Relaxed structures: I4/mmm TiAl3(101) on P63mc CdSe(11-20)

6 cells of TiAl3(101) on 2 of CdSe(11-20), with [11-1] along [1-101]; the film is strained by +1.8% and −3.2% in the plane and +0.8% along its normal. The learned potential PET-MAD placed the film on the substrate, for up to three pairs of terminations. DFT then relaxed up to 6 Å on each side of the interface, with the rest of the substrate held and the rest of the film rigid, and the same atoms of each slab alone.

The interface (72 Al, 44 Cd, 44 Se and 24 Ti atoms), relaxed in r2SCAN+rVV10:
184
Lattice="7.0487 7.4971 0 -7.0487 7.4971 0 0 0 50.4" pbc="T T F"
Se 0.739 2.359 7.017
Se -2.785 5.131 7.017
Se 4.264 5.131 7.017
Se 0.739 9.856 7.017
Cd -0.38 4.565 7.712
Cd -3.907 10.423 7.714
Cd 3.142 10.423 7.714
Cd -0.38 12.062 7.712
Cd -0.022 1.241 9.259
Cd -3.549 6.252 9.258
Cd 3.5 6.252 9.258
Cd -0.022 8.738 9.259
Se 0.823 6.218 9.352
Se -2.7 8.772 9.353
Se 4.348 8.772 9.353
Se 0.823 13.715 9.352
Se 0.837 2.482 11.466
Se -2.688 5.013 11.467
Cd -0.031 4.984 11.534
Se 4.361 5.013 11.467
Cd -3.556 10.008 11.533
Se 0.837 9.98 11.466
Cd 3.493 10.008 11.533
Cd -0.031 12.481 11.534
Cd -0.002 1.25 13.653
Cd -3.526 6.248 13.653
Se 0.87 6.248 13.653
Cd 3.523 6.248 13.653
Se -2.654 8.747 13.653
Cd -0.002 8.747 13.653
Se 4.394 8.747 13.653
Se 0.87 13.745 13.653
Se 0.87 2.499 15.818
Se -2.654 4.998 15.818
Cd -0.002 4.998 15.818
Se 4.394 4.998 15.818
Cd -3.526 9.996 15.818
Se 0.87 9.996 15.818
Cd 3.523 9.996 15.818
Cd -0.002 12.495 15.818
Cd -0.002 1.25 17.982
Cd -3.526 6.248 17.982
Se 0.87 6.248 17.982
Cd 3.523 6.248 17.982
Se -2.654 8.747 17.982
Cd -0.002 8.747 17.982
Se 4.394 8.747 17.982
Se 0.87 13.745 17.982
Se 0.87 2.499 20.146
Se -2.654 4.998 20.146
Cd -0.002 4.998 20.146
Se 4.394 4.998 20.146
Cd -3.526 9.996 20.146
Se 0.87 9.996 20.146
Cd 3.523 9.996 20.146
Cd -0.002 12.495 20.146
Cd -0.002 1.25 22.31
Cd -3.526 6.248 22.31
Se 0.87 6.248 22.31
Cd 3.523 6.248 22.31
Se -2.654 8.747 22.31
Cd -0.002 8.747 22.31
Se 4.394 8.747 22.31
Se 0.87 13.745 22.31
Se 4.415 4.942 24.388
Cd -3.629 9.983 24.431
Cd 0.014 12.405 24.433
Se 0.799 2.533 24.466
Se -2.636 5.046 24.508
Cd 0.017 5.074 24.513
Se 0.908 9.929 24.506
Cd 3.561 10.044 24.456
Cd 3.385 6.456 26.221
Cd -0.223 1.14 26.479
Se -2.525 8.838 26.518
Se 0.924 13.782 26.466
Cd -3.516 6.423 26.584
Cd 0.073 8.497 26.565
Se 4.237 8.922 26.733
Se 0.848 6.01 26.83
Se 4.842 5.489 28.417
Se 1.39 2.181 28.559
Cd -0.48 3.991 28.971
Cd -2.984 9.682 28.99
Cd 0.362 13.411 29.049
Se -3.336 5.557 29.209
Cd 3.214 7.484 29.18
Se 0.276 9.222 29.27
Al 4.539 9.654 30.431
Al 0.888 5.932 30.48
Al -6.299 8.283 30.459
Al 0.955 11.105 30.53
Al -2.704 11.986 30.544
Al -2.566 7.348 30.553
Ti 1.857 3.407 31.194
Ti -1.698 4.762 31.257
Ti -5.011 5.946 31.287
Ti 5.414 7.159 31.264
Ti 1.83 8.504 31.281
Ti -1.458 9.675 31.318
Al 2.923 5.973 32.144
Al -0.584 2.236 32.184
Al -0.572 7.223 32.231
Al -4.209 8.494 32.179
Al 2.972 10.963 32.179
Al -0.653 12.236 32.206
Al 0.426 4.772 33.019
Al 3.955 8.529 33.023
Al -3.079 6.066 33.08
Al -6.652 7.225 33.065
Al 0.46 9.818 33.096
Al -3.148 10.953 33.064
Al -2.059 3.59 33.946
Al 4.951 6.09 33.941
Al -2.065 8.578 33.944
Al 1.479 12.325 33.937
Al 1.432 2.343 33.952
Al 1.478 7.329 33.95
Ti -1.045 1.14 34.817
Ti 2.478 4.887 34.816
Ti -1.031 6.142 34.818
Ti -4.59 7.391 34.815
Ti 2.501 9.892 34.816
Ti -1.068 11.136 34.815
Al -0.021 3.706 35.7
Al -3.544 4.951 35.702
Al 3.505 7.452 35.702
Al -0.018 8.698 35.7
Al -3.547 9.948 35.699
Al -0.022 13.693 35.692
Al 1.007 1.26 36.578
Al 4.532 5.009 36.578
Al 1.007 6.258 36.578
Al -2.517 7.508 36.578
Al 4.532 10.007 36.578
Al 1.007 11.256 36.578
Al 2.043 3.806 37.456
Al -1.481 5.056 37.456
Al -5.005 6.305 37.456
Al 5.567 7.555 37.456
Al 2.043 8.804 37.456
Al -1.481 10.054 37.456
Ti -0.461 2.614 38.335
Ti 3.064 6.362 38.335
Ti -0.461 7.612 38.335
Ti -3.985 8.861 38.335
Ti 3.064 11.36 38.335
Ti -0.461 12.61 38.335
Al 0.56 5.173 39.201
Al -2.964 6.423 39.201
Al -6.489 7.672 39.201
Al 4.085 8.922 39.201
Al 0.56 10.171 39.201
Al -2.964 11.421 39.201
Al 1.595 2.731 40.072
Al -1.929 3.981 40.072
Al 5.119 6.479 40.072
Al 1.595 7.729 40.072
Al -1.929 8.979 40.072
Al 1.595 12.727 40.072
Al -0.896 1.54 40.929
Al 2.629 5.289 40.929
Al -0.896 6.538 40.929
Al -4.42 7.788 40.929
Al 2.629 10.287 40.929
Al -0.896 11.537 40.929
Ti 0.126 4.085 41.841
Ti -3.398 5.334 41.841
Ti 3.651 7.833 41.841
Ti 0.126 9.083 41.841
Ti -3.398 10.332 41.841
Ti 0.126 14.081 41.841
Al 1.168 1.741 42.701
Al -2.356 2.991 42.701
Al 4.693 5.49 42.701
Al 1.168 6.739 42.701
Al -2.356 7.989 42.701
Al 1.168 11.737 42.701
Al 2.309 4.503 43.443
Al -1.216 5.753 43.443
Al -4.74 7.002 43.443
Al 5.833 8.252 43.443
Al 2.309 9.501 43.443
Al -1.216 10.751 43.443

The strained slab of I4/mmm TiAl3(101) alone (72 Al and 24 Ti atoms), relaxed in r2SCAN+rVV10:
96
Lattice="7.0487 7.4971 0 -7.0487 7.4971 0 0 0 25.92" pbc="T T F"
Al 0.828 5.809 6.45
Al -2.696 7.059 6.45
Al -6.221 8.308 6.45
Al 4.353 9.558 6.45
Al 0.828 10.807 6.45
Al -2.696 12.057 6.45
Ti 1.919 3.427 7.23
Ti -1.606 4.676 7.23
Ti -5.13 5.926 7.23
Ti 5.443 7.175 7.23
Ti 1.918 8.425 7.23
Ti -1.606 9.674 7.23
Al -0.602 2.241 8.114
Al 2.923 5.989 8.114
Al -0.602 7.239 8.114
Al -4.126 8.488 8.114
Al 2.923 10.987 8.114
Al -0.602 12.237 8.114
Al 0.428 4.776 9.014
Al -3.097 6.026 9.014
Al -6.621 7.275 9.014
Al 3.952 8.524 9.014
Al 0.428 9.774 9.014
Al -3.096 11.024 9.014
Al 1.46 2.334 9.904
Al -2.065 3.583 9.904
Al 4.984 6.082 9.904
Al 1.46 7.332 9.904
Al -2.065 8.581 9.904
Al 1.46 12.33 9.904
Ti -1.038 1.143 10.796
Ti 2.486 4.892 10.796
Ti -1.038 6.141 10.796
Ti -4.563 7.391 10.796
Ti 2.486 9.89 10.796
Ti -1.038 11.139 10.796
Al -0.013 3.701 11.669
Al -3.538 4.951 11.669
Al 3.511 7.45 11.669
Al -0.013 8.7 11.669
Al -3.538 9.949 11.669
Al -0.013 13.697 11.669
Al 1.015 1.264 12.554
Al 4.539 5.013 12.554
Al 1.015 6.262 12.554
Al -2.51 7.512 12.554
Al 4.539 10.011 12.554
Al 1.015 11.26 12.554
Al 2.051 3.81 13.432
Al -1.474 5.059 13.432
Al -4.998 6.309 13.432
Al 5.575 7.559 13.432
Al 2.051 8.808 13.432
Al -1.474 10.058 13.432
Ti -0.453 2.618 14.311
Ti 3.071 6.366 14.311
Ti -0.453 7.616 14.311
Ti -3.978 8.865 14.311
Ti 3.071 11.364 14.311
Ti -0.453 12.614 14.311
Al 0.568 5.177 15.177
Al -2.957 6.427 15.177
Al -6.481 7.676 15.177
Al 4.092 8.926 15.177
Al 0.568 10.175 15.177
Al -2.957 11.425 15.177
Al 1.602 2.735 16.048
Al -1.922 3.984 16.048
Al 5.127 6.483 16.048
Al 1.602 7.733 16.048
Al -1.922 8.982 16.048
Al 1.602 12.731 16.048
Al -0.888 1.544 16.905
Al 2.636 5.293 16.905
Al -0.888 6.542 16.905
Al -4.413 7.792 16.905
Al 2.636 10.291 16.905
Al -0.888 11.54 16.905
Ti 0.134 4.089 17.817
Ti -3.39 5.338 17.817
Ti 3.658 7.837 17.817
Ti 0.134 9.087 17.817
Ti -3.39 10.336 17.817
Ti 0.134 14.085 17.817
Al 1.176 1.745 18.678
Al -2.349 2.995 18.678
Al 4.7 5.494 18.678
Al 1.176 6.743 18.678
Al -2.349 7.993 18.678
Al 1.176 11.741 18.678
Al 2.316 4.507 19.419
Al -1.208 5.757 19.419
Al -4.733 7.006 19.419
Al 5.84 8.256 19.419
Al 2.316 9.505 19.419
Al -1.208 10.755 19.419

The interface (72 Al, 44 Cd, 44 Se and 24 Ti atoms), relaxed in r2SCAN+rVV10:
184
Lattice="7.0487 7.4971 0 -7.0487 7.4971 0 0 0 50.4" pbc="T T F"
Se 0.739 2.359 7.072
Se -2.785 5.131 7.072
Se 4.264 5.131 7.072
Se 0.739 9.856 7.072
Cd -0.38 4.565 7.767
Cd -3.907 10.423 7.769
Cd 3.142 10.423 7.769
Cd -0.38 12.062 7.767
Cd -0.022 1.241 9.314
Cd -3.549 6.252 9.313
Cd 3.5 6.252 9.313
Cd -0.022 8.738 9.314
Se 0.823 6.218 9.407
Se -2.7 8.772 9.408
Se 4.348 8.772 9.408
Se 0.823 13.715 9.407
Se 0.837 2.482 11.521
Se -2.688 5.013 11.522
Se 4.361 5.013 11.522
Se 0.837 9.98 11.521
Cd -0.031 4.984 11.589
Cd -3.556 10.008 11.588
Cd 3.493 10.008 11.588
Cd -0.031 12.481 11.589
Cd -0.002 1.25 13.708
Cd -3.526 6.248 13.708
Se 0.87 6.248 13.708
Cd 3.523 6.248 13.708
Se -2.654 8.747 13.708
Cd -0.002 8.747 13.708
Se 4.394 8.747 13.708
Se 0.87 13.745 13.708
Se 0.87 2.499 15.873
Se -2.654 4.998 15.873
Cd -0.002 4.998 15.873
Se 4.394 4.998 15.873
Cd -3.526 9.996 15.873
Se 0.87 9.996 15.873
Cd 3.523 9.996 15.873
Cd -0.002 12.495 15.873
Cd -0.002 1.25 18.037
Cd -3.526 6.248 18.037
Se 0.87 6.248 18.037
Cd 3.523 6.248 18.037
Se -2.654 8.747 18.037
Cd -0.002 8.747 18.037
Se 4.394 8.747 18.037
Se 0.87 13.745 18.037
Se 0.87 2.499 20.201
Se -2.654 4.998 20.201
Cd -0.002 4.998 20.201
Se 4.394 4.998 20.201
Cd -3.526 9.996 20.201
Se 0.87 9.996 20.201
Cd 3.523 9.996 20.201
Cd -0.002 12.495 20.201
Cd -0.002 1.25 22.365
Cd -3.526 6.248 22.365
Se 0.87 6.248 22.365
Cd 3.523 6.248 22.365
Se -2.654 8.747 22.365
Cd -0.002 8.747 22.365
Se 4.394 8.747 22.365
Se 0.87 13.745 22.365
Se 0.984 2.641 24.337
Se 4.416 4.916 24.4
Se 0.856 9.967 24.532
Cd 3.472 10.055 24.505
Cd 0.004 12.454 24.532
Se -2.619 5.027 24.582
Cd 0.028 5.111 24.6
Cd -3.419 9.905 24.622
Cd -0.106 1.081 26.114
Cd 3.297 6.168 26.428
Se 4.385 8.603 26.535
Cd -3.404 6.468 26.636
Se 1.039 13.779 26.602
Se 0.727 6.302 26.894
Se -2.452 8.886 26.879
Cd 0.174 8.971 26.933
Se 1.209 2.507 27.987
Se -2.033 12.5 28.041
Se 1.789 10.433 28.416
Cd 0.195 4.679 29.096
Cd 3.778 8.38 29.134
Cd -3.297 10.414 29.085
Cd 0.321 14.226 29.133
Se -3.006 6.037 29.456
Al 1.278 1.971 30.328
Al 4.808 5.763 30.285
Al 1.212 11.804 30.316
Al -2.208 3.231 30.389
Al 1.257 7.008 30.361
Al -2.091 8.247 30.382
Al 2.38 4.68 31.225
Al -4.605 7.217 31.206
Al 5.925 8.434 31.206
Al 2.385 9.679 31.186
Al -1.084 5.935 31.289
Al -1.13 10.859 31.254
Ti 3.414 7.287 31.938
Ti -0.057 13.523 31.916
Ti -0.106 3.538 32.033
Ti -3.62 4.772 32.014
Ti -3.633 9.771 31.985
Ti -0.08 8.5 32.106
Al 0.924 1.084 32.944
Al 4.454 4.825 32.892
Al 4.448 9.826 32.94
Al 0.943 11.063 32.932
Al 0.959 6.08 32.968
Al -2.6 7.333 32.957
Al 1.959 3.618 33.794
Al -1.599 4.837 33.821
Al -5.106 6.096 33.777
Al 5.478 7.344 33.766
Al 1.976 8.594 33.818
Al -1.595 9.851 33.812
Al -0.54 2.418 34.687
Al 3.01 6.171 34.684
Al -0.541 7.425 34.684
Al -4.072 8.672 34.679
Al 2.985 11.171 34.682
Al -0.55 12.418 34.671
Ti -6.565 7.475 35.548
Ti 0.485 9.977 35.546
Ti 0.489 4.981 35.555
Ti -3.049 6.23 35.557
Ti 4.022 8.727 35.559
Ti -3.04 11.233 35.553
Al 1.508 2.548 36.437
Al -2.017 3.797 36.437
Al 5.032 6.296 36.437
Al 1.508 7.546 36.437
Al -2.017 8.795 36.437
Al 1.508 12.544 36.437
Al -0.984 1.342 37.321
Al 2.54 5.091 37.321
Al -0.984 6.34 37.321
Al -4.508 7.59 37.321
Al 2.54 10.089 37.321
Al -0.984 11.338 37.321
Al 0.052 3.888 38.199
Al -3.473 5.138 38.199
Al 3.576 7.637 38.199
Al 0.052 8.886 38.199
Al -3.473 10.136 38.199
Al 0.052 13.884 38.199
Ti 1.071 1.452 39.062
Ti -2.454 2.701 39.062
Ti 4.595 5.2 39.062
Ti 1.071 6.45 39.062
Ti -2.454 7.699 39.062
Ti 1.071 11.448 39.062
Al 2.088 4.008 39.947
Al -1.436 5.257 39.947
Al -4.961 6.507 39.947
Al 5.613 7.756 39.947
Al 2.088 9.006 39.947
Al -1.436 10.255 39.947
Al -0.409 2.797 40.81
Al 3.115 6.545 40.81
Al -0.409 7.795 40.81
Al -3.934 9.044 40.81
Al 3.115 11.543 40.81
Al -0.409 12.793 40.81
Al 0.623 5.336 41.73
Al -2.902 6.585 41.73
Al -6.426 7.835 41.73
Al 4.147 9.084 41.73
Al 0.623 10.334 41.73
Al -2.902 11.583 41.73
Ti 1.639 2.913 42.579
Ti -1.886 4.163 42.579
Ti 5.163 6.662 42.579
Ti 1.639 7.911 42.579
Ti -1.886 9.161 42.579
Ti 1.639 12.909 42.579
Al -0.807 1.788 43.382
Al 2.717 5.537 43.382
Al -0.807 6.786 43.382
Al -4.332 8.036 43.382
Al 2.717 10.535 43.382
Al -0.807 11.784 43.382

The strained slab of I4/mmm TiAl3(101) alone (72 Al and 24 Ti atoms), relaxed in r2SCAN+rVV10:
96
Lattice="7.0487 7.4971 0 -7.0487 7.4971 0 0 0 26.88" pbc="T T F"
Al 1.23 1.823 6.952
Al -2.294 3.073 6.952
Al 4.754 5.572 6.952
Al 1.23 6.821 6.952
Al -2.294 8.071 6.952
Al 1.23 11.819 6.952
Al 2.376 4.604 7.68
Al -1.149 5.854 7.68
Al -4.673 7.104 7.68
Al 5.9 8.353 7.68
Al 2.376 9.603 7.68
Al -1.149 10.852 7.68
Ti -0.105 3.499 8.542
Ti -3.629 4.749 8.542
Ti 3.419 7.248 8.542
Ti -0.105 8.498 8.542
Ti -3.629 9.747 8.542
Ti -0.105 13.496 8.542
Al 0.923 1.051 9.471
Al 4.447 4.8 9.471
Al 0.923 6.05 9.471
Al -2.602 7.299 9.471
Al 4.447 9.798 9.471
Al 0.923 11.047 9.471
Al 1.949 3.595 10.323
Al -1.576 4.845 10.323
Al -5.1 6.094 10.323
Al 5.473 7.344 10.323
Al 1.949 8.593 10.323
Al -1.576 9.843 10.323
Al -0.535 2.425 11.207
Al 2.99 6.174 11.207
Al -0.534 7.423 11.207
Al -4.059 8.673 11.207
Al 2.99 11.172 11.207
Al -0.534 12.421 11.207
Ti 0.487 4.978 12.079
Ti -3.037 6.228 12.079
Ti -6.562 7.478 12.079
Ti 4.011 8.727 12.079
Ti 0.487 9.976 12.079
Ti -3.037 11.226 12.079
Al 1.506 2.545 12.96
Al -2.018 3.794 12.96
Al 5.03 6.293 12.96
Al 1.506 7.543 12.96
Al -2.018 8.792 12.96
Al 1.506 12.541 12.96
Al -0.986 1.339 13.844
Al 2.539 5.088 13.844
Al -0.986 6.337 13.844
Al -4.51 7.587 13.844
Al 2.539 10.086 13.844
Al -0.986 11.335 13.844
Al 0.05 3.885 14.722
Al -3.474 5.135 14.722
Al 3.574 7.634 14.722
Al 0.05 8.883 14.722
Al -3.474 10.133 14.722
Al 0.05 13.881 14.722
Ti 1.069 1.448 15.585
Ti -2.455 2.698 15.585
Ti 4.593 5.197 15.585
Ti 1.069 6.447 15.585
Ti -2.455 7.696 15.585
Ti 1.069 11.445 15.585
Al 2.086 4.005 16.469
Al -1.438 5.254 16.469
Al -4.962 6.504 16.469
Al 5.611 7.753 16.469
Al 2.086 9.003 16.469
Al -1.438 10.252 16.469
Al -0.411 2.793 17.333
Al 3.113 6.542 17.333
Al -0.411 7.792 17.333
Al -3.935 9.041 17.333
Al 3.113 11.54 17.333
Al -0.411 12.79 17.333
Al 0.621 5.332 18.253
Al -2.903 6.582 18.253
Al -6.428 7.832 18.253
Al 4.145 9.081 18.253
Al 0.621 10.331 18.253
Al -2.903 11.58 18.253
Ti 1.637 2.91 19.102
Ti -1.887 4.16 19.102
Ti 5.161 6.659 19.102
Ti 1.637 7.908 19.102
Ti -1.887 9.158 19.102
Ti 1.637 12.906 19.102
Al -0.809 1.785 19.904
Al 2.716 5.534 19.904
Al -0.809 6.783 19.904
Al -4.333 8.033 19.904
Al 2.715 10.532 19.904
Al -0.809 11.781 19.904
